Relaxed structures from a DFT study of randomly placed interstitial C atoms in WSi2 (I4/mmm); 12.2 per 100 lattice sites

They can include metastable forms, forms that only their symmetry keeps from distorting, and reference structures, such as a clean host or a free molecule. Many lattices were held, and may come from another functional. Learned potentials proposed many of the starting structures, and made any amorphous part.

A periodic cell (23 C, 126 Si and 63 W atoms), relaxed in PBEsol with the lattice free:
212
Lattice="-11.3153 4.938 4.1873 6.5027 9.817 8.55 1.5299 7.8807 -12.3744" pbc="T T T"
Si -0.118 9.497 -10.928
Si 1.559 8.178 -9.624
Si -1.684 10.973 -9.63
C 1.147 6.405 -9.378
Si -4.896 11.173 -9.437
Si 1.489 11.208 -9.396
W -3.334 9.46 -8.376
W 3.24 12.637 -8.197
W 3.159 9.522 -8.127
W -0.075 9.608 -8.139
W -3.146 12.681 -8.085
W -6.468 12.802 -8.081
W -0.216 6.434 -7.854
W 0.05 12.855 -7.731
Si -8.15 11.203 -6.962
Si -1.859 8.054 -6.762
Si 1.501 8.073 -6.751
C -3.353 10.766 -6.771
Si 1.597 11.166 -6.678
Si -1.504 11.146 -6.602
Si -5.099 11.34 -6.645
Si -1.759 14.415 -6.644
Si 1.683 14.236 -6.402
Si -3.164 6.271 -5.515
Si -0.28 6.384 -5.416
Si 3.257 9.603 -5.373
Si 3.304 12.655 -5.356
Si -6.794 12.858 -5.374
Si -0.068 9.558 -5.33
Si -6.592 9.704 -5.264
Si -3.154 12.801 -5.298
Si -6.492 16.03 -5.331
Si 0.013 12.701 -5.161
Si 0.113 15.744 -5.202
Si -3.469 9.832 -5.067
C -4.981 12.474 -5.122
C 1.419 6.388 -4.72
W 4.897 14.321 -4.288
W -1.936 8.106 -4.222
W -1.66 4.787 -4.037
W -1.682 14.336 -3.965
W -4.891 14.374 -4.008
W 1.606 11.166 -3.943
W -8.277 11.27 -3.862
W 1.785 14.369 -3.918
W 1.656 8.224 -3.83
W -1.64 11.238 -3.846
W 4.9 17.677 -3.837
W -5.067 8.163 -3.64
W -5.009 11.174 -3.536
W 1.693 17.66 -3.516
C -0.36 7.933 -2.912
C 3.676 11.252 -2.863
Si -3.216 16.097 -2.857
Si 0.053 2.961 -2.802
Si -9.844 9.494 -2.782
C -1.68 18.883 -2.78
C -7.2 8.054 -2.711
Si 0.015 15.875 -2.686
Si -6.409 16.067 -2.713
Si -3.201 6.519 -2.646
Si -3.27 12.813 -2.55
Si 0.029 12.797 -2.634
Si 3.387 13.033 -2.552
C 4.969 15.633 -2.603
Si 6.757 16.126 -2.605
Si 0.066 6.15 -2.549
Si 3.196 9.52 -2.454
Si 0.013 9.773 -2.497
Si -6.634 12.89 -2.533
Si -3.282 9.656 -2.443
Si 3.181 19.313 -2.404
Si -6.649 9.791 -2.325
Si 3.171 16.163 -2.288
Si 0.097 19.391 -2.338
Si -4.846 17.778 -1.456
Si -4.844 14.474 -1.366
Si -1.692 14.466 -1.392
Si -1.58 4.785 -1.279
Si -1.459 8.098 -1.289
C 0.151 1.973 -1.18
Si 1.614 4.719 -1.155
Si -4.851 4.872 -1.171
Si 4.744 11.234 -1.17
Si -1.677 11.334 -1.168
Si 1.596 11.29 -1.171
Si 1.842 14.411 -1.241
Si 1.61 7.973 -1.14
Si -4.847 8.111 -1.055
Si -8.137 11.305 -1.135
Si -1.534 17.963 -1.067
Si -8.074 8.018 -1.004
Si -4.886 11.337 -1.023
C 0.092 14.95 -1
Si 1.53 17.708 -0.954
Si 4.886 14.767 -0.872
Si 4.851 17.753 -0.861
W -3.175 16.207 -0.361
W -3.014 6.508 -0.157
W -6.214 16.127 -0.168
W -3.288 3.179 0.078
W 3.204 9.524 0.08
W -0.038 9.739 0.078
W 6.293 12.919 0.108
W -3.319 19.499 0.089
W 0.044 6.389 0.188
W -3.267 9.766 0.206
W -6.54 12.929 0.221
W 3.196 12.879 0.189
W -0.082 12.979 0.161
W -3.26 13.057 0.167
W -6.504 6.441 0.347
W -9.709 9.457 0.347
W -6.526 9.734 0.308
W -0.01 3.331 0.392
W 3.129 16.096 0.363
W -0.007 19.437 0.422
W -0.034 16.255 0.554
C -3.328 17.626 1.132
C -8.604 6.406 1.228
Si -1.753 4.881 1.345
C -4.48 6.506 1.282
Si 1.62 11.248 1.297
C -3.346 15.038 1.291
Si 1.581 7.986 1.405
Si -1.6 8.075 1.352
Si 4.798 11.155 1.42
Si -4.904 4.695 1.466
Si -4.871 11.381 1.539
Si -1.649 11.415 1.467
Si 1.611 14.38 1.497
Si -7.996 4.677 1.595
Si 1.639 4.833 1.568
Si -4.962 8.283 1.647
Si -8.162 11.308 1.627
Si -5.106 14.567 1.586
Si -5.098 17.832 1.557
Si -7.979 8.167 1.736
Si 4.791 14.477 1.692
Si -1.565 14.6 1.68
Si -1.574 17.853 1.687
Si 1.617 17.719 1.753
Si 3.181 9.487 2.565
Si -0.113 9.817 2.643
Si 3.306 6.377 2.767
Si -3.329 6.653 2.785
Si -3.251 9.805 2.816
Si 0.119 6.559 2.946
Si -6.484 12.893 2.939
Si -0.134 12.965 2.946
Si -3.37 19.366 2.945
C -2.747 4.898 3.006
Si -9.358 6.52 2.974
Si -6.477 9.776 3.01
C 1.637 10.513 3.043
Si 3.357 12.871 2.979
Si -3.272 12.971 2.981
Si 6.408 13.011 3.013
Si -3.348 16.082 3.028
Si -6.392 6.488 3.067
C 4.769 10.189 3.128
Si -0.193 16.18 3.096
C 1.625 13.529 3.241
C 1.6 16.577 3.423
W -1.603 8.296 3.856
W -11.207 5.066 4.245
W -1.655 11.475 4.218
W -4.917 14.505 4.243
W -1.882 17.828 4.154
W -4.825 8.119 4.299
W 1.618 8.64 4.295
W -8.08 11.308 4.325
W -4.837 11.334 4.255
W -8.029 8.157 4.358
W -1.624 14.602 4.427
W 4.772 11.621 4.611
W 1.582 11.721 4.727
C 1.471 6.717 4.756
W 1.58 14.862 4.841
Si -0.177 9.87 5.431
Si 3.291 6.609 5.509
C -1.504 7.089 5.489
Si -3.203 9.758 5.455
Si -6.398 6.553 5.596
Si -6.415 9.759 5.636
Si -6.457 12.863 5.55
Si -3.256 12.97 5.624
Si -9.62 6.636 5.671
Si -3.319 16.264 5.672
Si 3.202 9.971 5.783
Si -0.079 13.143 5.872
Si 3.232 13.172 5.96
Si -0.061 16.147 6.163
Si -4.806 14.534 6.876
Si -4.784 8.146 6.968
Si 4.931 8.323 7.004
Si -4.819 11.37 6.975
Si -1.584 11.493 6.976
C -0.987 9.669 7.098
Si 4.791 11.426 7.14
Si 1.681 8.311 7.181
Si -1.709 14.624 7.205
Si 1.607 11.392 7.299
W -3.05 9.653 8.045
W -3.447 16.212 8.183
W -6.386 9.795 8.261
W -6.504 13.008 8.268
W -3.27 12.947 8.38
W -0.07 13.066 8.608
Si -4.891 14.639 9.649
Si -4.97 11.6 9.823
Si -3.224 13.22 11.363

A periodic cell (23 C, 126 Si and 63 W atoms), relaxed in PBEsol with the lattice free:
212
Lattice="-11.2784 4.8558 3.9902 6.4899 9.621 8.2215 -1.7365 8.3255 -12.6161" pbc="T T T"
Si -3.213 9.801 -11.141
Si -1.654 8.219 -9.968
Si -1.594 11.459 -9.902
C -6.412 10.973 -9.848
Si -4.614 11.407 -9.788
W -0.001 9.828 -8.687
W -6.58 12.945 -8.723
W -3.118 9.852 -8.511
W -3.248 13.09 -8.546
W -6.377 9.779 -8.094
Si -11.237 11.705 -7.437
C -8.444 13.084 -7.378
Si -1.604 11.543 -7.343
C -2.032 6.561 -7.187
Si -4.652 8.159 -7.165
Si -5.032 14.335 -7.213
Si -1.561 8.347 -7.123
Si -4.754 11.409 -7.135
Si -8.179 14.884 -7.088
Si -8.022 11.323 -6.879
Si -0.123 10.03 -6.071
Si -0.034 13.213 -6.008
Si -3.05 13.15 -5.872
Si -3.153 9.966 -5.823
C -11.05 12.6 -5.773
Si -6.41 16.24 -5.803
Si -3.263 16.336 -5.655
Si -3.076 6.41 -5.606
Si -9.736 9.87 -5.596
Si -9.274 13.086 -5.551
C -3.643 8.181 -5.534
Si -6.393 9.814 -5.482
C -4.853 13.487 -5.526
Si -0.013 6.459 -5.402
Si -6.656 13.225 -5.127
W 1.612 14.901 -4.906
W -1.532 11.541 -4.755
W 1.422 11.619 -4.629
W -8.121 15.136 -4.568
W -1.557 14.777 -4.501
W -1.658 4.814 -4.186
W -8.169 8.19 -4.242
W -1.763 8.198 -4.194
W -8.021 11.303 -4.192
W -4.733 11.553 -4.239
W -11.269 11.366 -4.072
W -4.531 17.979 -4.145
W 1.589 18.022 -4.089
W -4.982 8.202 -3.966
W -4.789 14.86 -3.945
Si 2.901 13.249 -3.311
C -7.989 13.406 -3.281
C 0.348 14.765 -3.263
Si -9.788 16.525 -3.329
Si -0.042 9.882 -3.189
Si -6.418 19.497 -3.185
C -2.761 11.573 -3.098
Si -0.151 12.971 -3.118
Si 3.173 16.28 -3.1
Si -6.485 16.49 -3.042
Si -3.095 19.632 -3.05
Si -0.116 3.171 -2.855
Si -6.601 6.544 -2.929
Si -3.307 6.468 -2.898
Si -9.737 9.727 -2.866
Si -2.973 16.401 -2.942
Si -0.081 16.555 -2.944
Si -0.114 6.377 -2.836
Si -6.489 9.808 -2.801
Si -3.341 9.816 -2.8
Si -9.709 12.919 -2.687
Si -3.195 13.349 -2.706
Si -6.301 12.973 -2.629
Si -8.13 14.877 -1.98
Si 1.574 11.331 -1.863
Si -8.117 18.084 -1.942
Si -4.932 21.184 -1.753
Si -1.912 8.177 -1.69
Si -4.73 18.188 -1.67
Si -4.973 4.944 -1.63
Si -1.73 4.894 -1.56
Si -8.149 8.14 -1.558
C 2.039 13.099 -1.59
Si 1.356 14.836 -1.642
Si -11.333 8.081 -1.518
Si 1.52 8.085 -1.504
Si -4.938 8.179 -1.456
Si -1.696 11.5 -1.498
Si 1.561 17.981 -1.549
Si -1.404 18.185 -1.548
Si -8.145 11.315 -1.405
C -9.802 14.33 -1.377
Si -1.592 14.737 -1.37
Si -4.942 14.764 -1.404
Si -4.86 11.399 -1.339
C -0.319 8.095 -0.771
W 3.145 16.244 -0.573
W -3.393 3.337 -0.493
C -4.934 16.566 -0.53
W -6.632 6.525 -0.38
W -2.989 16.662 -0.398
W 0.089 10.061 -0.346
W 0.026 13.112 -0.252
W -6.872 16.306 -0.289
W -6.441 19.554 -0.265
W -9.832 6.468 -0.235
W -3.323 6.503 -0.156
W -9.735 9.644 -0.158
W -6.527 9.776 -0.159
W 3.123 9.788 -0.246
W -3.13 19.622 -0.185
W -0.114 3.199 -0.11
W -0.035 6.166 -0.086
W -3.211 9.802 -0.085
W -6.477 12.986 -0.104
W -9.782 12.74 -0.001
W -3.252 13.064 -0.048
W 0.016 16.315 -0.013
W 3.303 13.061 0.067
Si -1.492 8.105 0.874
Si -1.542 11.453 1.013
Si 1.655 11.455 1.046
Si -8.198 14.567 1.035
C -3.297 15.13 0.967
C -2.093 3.225 1.085
Si -8.041 5.016 1.148
Si -8.095 8.035 1.113
Si 1.608 8.019 1.067
Si -4.828 18.011 1.084
Si -4.816 4.822 1.203
Si 1.592 4.764 1.209
C -5.201 6.696 1.181
Si -4.841 8.496 1.198
Si -8.141 11.304 1.19
Si -4.919 11.479 1.176
Si 1.659 14.722 1.172
Si -1.712 5.005 1.329
Si -1.501 14.656 1.294
Si -1.573 17.929 1.315
Si 4.945 14.39 1.391
Si -5.036 14.534 1.362
Si 0.149 9.75 2.158
Si -6.627 9.733 2.447
Si 3.066 9.713 2.441
Si -6.478 19.434 2.423
Si -6.506 3.282 2.518
Si -0.014 6.319 2.501
Si 3.133 6.436 2.49
Si -9.731 6.51 2.511
Si -9.732 9.607 2.499
Si -6.61 12.954 2.516
Si -0.015 13.1 2.459
Si -6.569 16.314 2.469
Si 3.152 12.925 2.635
C -0.709 8.134 2.652
Si -3.095 9.785 2.68
C -0.722 11.317 2.715
Si -3.308 12.893 2.692
Si -3.259 16.124 2.661
Si 0.011 16.282 2.664
Si -3.203 6.288 2.836
Si -6.296 6.508 2.75
C -4.858 9.245 2.946
W -8.076 4.9 3.655
W -8.092 8.048 3.839
W 1.375 8.077 3.815
W -8.175 11.242 3.81
W -5.059 11.345 3.753
W 1.323 11.335 3.818
W -4.865 17.801 3.828
W 1.622 4.885 3.908
W 4.71 11.215 3.949
W -4.968 14.605 3.898
W 1.56 14.59 3.887
W -1.68 14.514 3.979
W -4.747 7.746 4.353
W -1.855 7.936 4.369
W -1.917 11.301 4.373
Si -6.657 12.981 5.025
Si -6.552 9.568 5.149
Si 2.768 9.69 5.067
Si -9.614 6.457 5.151
Si 3.28 6.528 5.155
C 4.594 9.357 5.235
Si 3.129 12.884 5.211
Si -6.518 16.195 5.193
Si -0.009 6.447 5.342
Si -0.21 9.665 5.337
Si -3.473 12.951 5.261
Si -0.138 12.994 5.29
Si -3.27 16.154 5.259
Si -3.188 9.627 5.646
Si -5.16 11.233 6.252
Si 1.465 11.494 6.482
Si -4.936 14.636 6.508
Si 1.592 7.992 6.563
Si -8.071 8.086 6.617
Si -1.718 14.496 6.688
Si 4.78 11.232 6.842
Si 4.768 8.384 6.87
C 2.108 9.776 6.863
Si -1.627 11.327 6.897
C -4.455 12.811 6.884
C -4.38 9.766 7.116
W -6.561 12.913 7.573
W -6.472 9.771 7.905
W 0.008 12.972 8.013
W 0.229 9.718 8.151
W -3.041 12.89 8.368
Si 1.732 11.518 9.26
Si -4.73 14.488 9.479
W -4.796 14.519 12.134

A periodic cell (23 C, 126 Si and 63 W atoms), relaxed in PBEsol with the lattice free:
212
Lattice="-4.7082 -4.9286 12.418 -9.8852 9.671 -0.2693 -6.6564 -9.5195 -8.2937" pbc="T T T"
W -9.868 -6.305 -8.189
C -15.357 0.002 -7.466
Si -14.752 -1.799 -7.278
Si -8.31 -7.929 -6.981
Si -11.429 -4.727 -6.81
Si -13.191 0.028 -5.762
Si -16.11 -0.138 -5.714
Si -13.181 -3.416 -5.552
C -8.034 -10.216 -5.503
Si -6.627 -6.549 -5.451
Si -9.823 -6.403 -5.52
Si -9.841 -3.093 -5.514
W -11.742 -1.584 -4.616
W -14.75 -1.709 -4.373
W -14.784 1.492 -4.359
W -11.587 1.638 -4.401
W -8.242 -8.256 -4.221
W -11.436 -7.931 -4.248
W -11.296 -4.794 -4.221
W -8.059 -1.287 -4.243
W -8.129 -4.9 -4.071
W -4.98 -5.069 -4.04
W -14.468 -4.798 -3.983
C -5.239 -3.118 -3.639
C -10.077 -1.466 -3.339
Si -16.36 -0.142 -3.053
Si -13.156 -0.05 -3.064
Si -10.062 -9.727 -3.028
Si -13.185 3.23 -3.03
Si -10.068 3.261 -3.041
Si -6.619 -6.647 -2.879
Si -9.755 -6.466 -2.876
Si -12.944 -6.373 -2.869
Si -9.652 -3.252 -2.926
Si -12.917 -3.147 -2.948
Si -9.717 0.334 -2.89
Si -16.076 -3.224 -2.817
Si -3.389 -3.167 -2.828
Si -6.544 0.224 -2.77
Si -6.811 -3.162 -2.635
Si -11.316 -1.291 -1.836
Si -14.68 1.575 -1.761
Si -11.603 1.624 -1.658
Si -8.362 4.747 -1.698
Si -11.622 4.883 -1.727
Si -11.405 -7.896 -1.556
Si -11.322 -4.876 -1.61
Si -1.663 -1.724 -1.64
Si -14.627 -4.803 -1.511
Si -14.717 -1.552 -1.539
Si -17.963 -1.538 -1.527
Si -8.407 -8.16 -1.403
C -11.778 -3.046 -1.428
Si -8.106 -1.442 -1.369
Si -4.996 -1.419 -1.351
C -10.907 -9.711 -1.26
Si -8.14 -4.875 -1.333
Si -5.03 -4.884 -1.331
C -6.619 -7.631 -1.244
Si -8.246 1.647 -1.221
Si -4.852 1.624 -1.2
W -9.853 -3.033 -0.4
W -13.252 3.255 -0.369
W -10.056 3.281 -0.412
W -9.992 6.527 -0.409
W -12.991 -6.289 -0.341
W -16.352 0.146 -0.277
W -13.203 0.073 -0.283
W -16.27 -3.187 -0.186
W -3.37 -3.14 -0.163
W -9.975 0.056 -0.232
W -9.826 -6.384 -0.036
W -6.595 -3.176 -0.049
W -13.234 -3.136 0.009
W -6.658 0.117 0.047
W -6.615 3.274 0.038
W -12.804 -9.472 0.108
W -3.466 0.045 0.161
W -6.612 -6.295 0.303
W -9.615 -9.667 0.413
Si -11.66 4.951 0.842
Si -11.656 1.62 0.939
Si -18.02 -4.799 1.024
Si -8.584 4.818 1.02
Si -14.946 -7.983 1.06
Si -14.699 -4.883 1.148
Si -17.647 -1.586 1.054
Si -14.74 -1.491 1.093
Si -11.593 -1.531 1.111
Si -1.629 -1.509 1.071
Si -14.757 1.687 1.066
C -6.74 5.288 1.051
C -9.835 -4.301 1.17
Si -8.293 -1.597 1.241
Si -5.024 -1.633 1.218
C -13.129 -7.597 1.305
Si -11.664 -4.878 1.347
Si -4.926 -4.74 1.314
Si -8.15 1.69 1.432
Si -4.912 1.693 1.406
C -9.558 -11.7 1.459
Si -8.215 -7.904 1.525
Si -11.38 -11.129 1.568
Si -11.236 -7.954 1.569
Si -8.117 -4.845 1.593
Si -10.222 3.225 2.126
Si -16.477 -6.368 2.348
Si -13.265 3.241 2.34
Si -9.973 -0.112 2.416
Si -16.387 0.247 2.448
Si -9.886 6.483 2.416
Si -16.376 -3.384 2.451
Si -13.178 0.066 2.458
Si -13.227 -3.192 2.561
Si -3.293 -3.184 2.573
Si -6.557 0.008 2.616
Si -3.255 -0.031 2.607
Si -6.621 -3.186 2.683
C -16.824 -1.566 2.744
C -15.804 -8.102 2.763
Si -19.582 -2.996 2.767
C -9.439 1.658 2.843
Si -6.46 3.196 2.803
C -9.315 4.716 2.813
Si -13.163 -6.671 2.941
Si -6.512 -6.375 2.857
Si -9.828 -6.391 3.014
Si -9.933 -3.411 2.962
Si -12.915 -9.574 3.063
Si -9.726 -9.607 3.122
W -11.661 4.814 3.332
W -4.905 -1.556 3.703
W -18.111 -4.843 3.783
W -11.639 -1.506 3.791
W -14.786 1.694 3.785
W -11.551 1.692 3.765
W -14.868 -4.872 3.892
W -11.803 -4.858 3.894
W -14.9 -1.562 3.878
W -8.278 -1.7 4.002
W -4.859 -4.7 4.115
W -8.079 -7.987 4.218
W -8.008 -4.823 4.19
W -7.803 1.567 4.16
W -11.434 7.731 4.228
W -11.397 -11.255 4.331
W -18.097 -1.562 4.323
W -14.458 -8.138 4.44
W -11.26 -8.046 4.413
Si -13.261 0.083 5.045
Si -13.086 3.285 5.039
Si -9.736 0.073 5.113
C -11.078 5.63 5.09
C -10.085 -4.737 5.164
Si -13.268 -3.218 5.182
Si -6.415 -0.139 5.224
Si -9.557 3.109 5.21
Si -16.314 -6.57 5.258
Si -16.423 -3.327 5.285
C -4.937 -2.807 5.281
Si -16.409 0.069 5.298
Si -6.467 -6.385 5.493
Si -19.569 -3.174 5.47
Si -12.981 -6.426 5.572
Si -3.1 -3.44 5.607
Si -6.691 -3.22 5.55
Si -12.897 -9.68 5.718
Si -9.619 -6.491 5.703
Si -9.736 -9.642 5.756
Si -9.587 -3.067 5.844
Si -11.647 -1.45 6.336
Si -11.404 1.785 6.367
Si -14.784 1.712 6.463
Si -11.428 -4.698 6.595
Si -14.853 -1.644 6.553
Si -7.917 1.691 6.645
Si -14.719 -4.902 6.682
Si -17.915 -1.686 6.804
Si -11.237 4.821 6.759
Si -8.02 -8.043 6.917
Si -4.782 -4.908 6.897
Si -7.763 -1.512 6.87
Si -7.908 -4.774 7.003
Si -4.685 -1.987 6.963
Si -11.308 -7.972 7.062
C -11.01 -2.949 7.192
C -11.341 0.109 7.503
W -13.286 0.099 7.622
W -9.429 0.1 7.718
W -13.031 3.164 7.823
W -9.716 3.189 7.939
W -12.929 6.213 7.861
W -13.153 -3.117 7.95
W -16.339 -0.007 8.008
W -6.374 -6.517 8.172
W -9.605 -6.149 8.301
W -6.297 -3.102 8.342
W -9.34 -3.069 8.542
C -12.865 -1.287 9.136
Si -11.454 1.525 9.072
Si -14.667 1.568 9.216
Si -4.662 -4.88 9.438
C -9.645 -1.067 9.409
Si -7.867 -4.809 9.521
Si -11.265 -1.99 9.84
Si -7.783 -1.503 9.773
Si -13.068 3.089 10.539
C -6.865 -4.866 11.046
Si -6.306 -3.085 11.012
Si -9.576 -0.357 11.142
W -11.462 1.481 11.642
W -4.827 -4.91 11.935
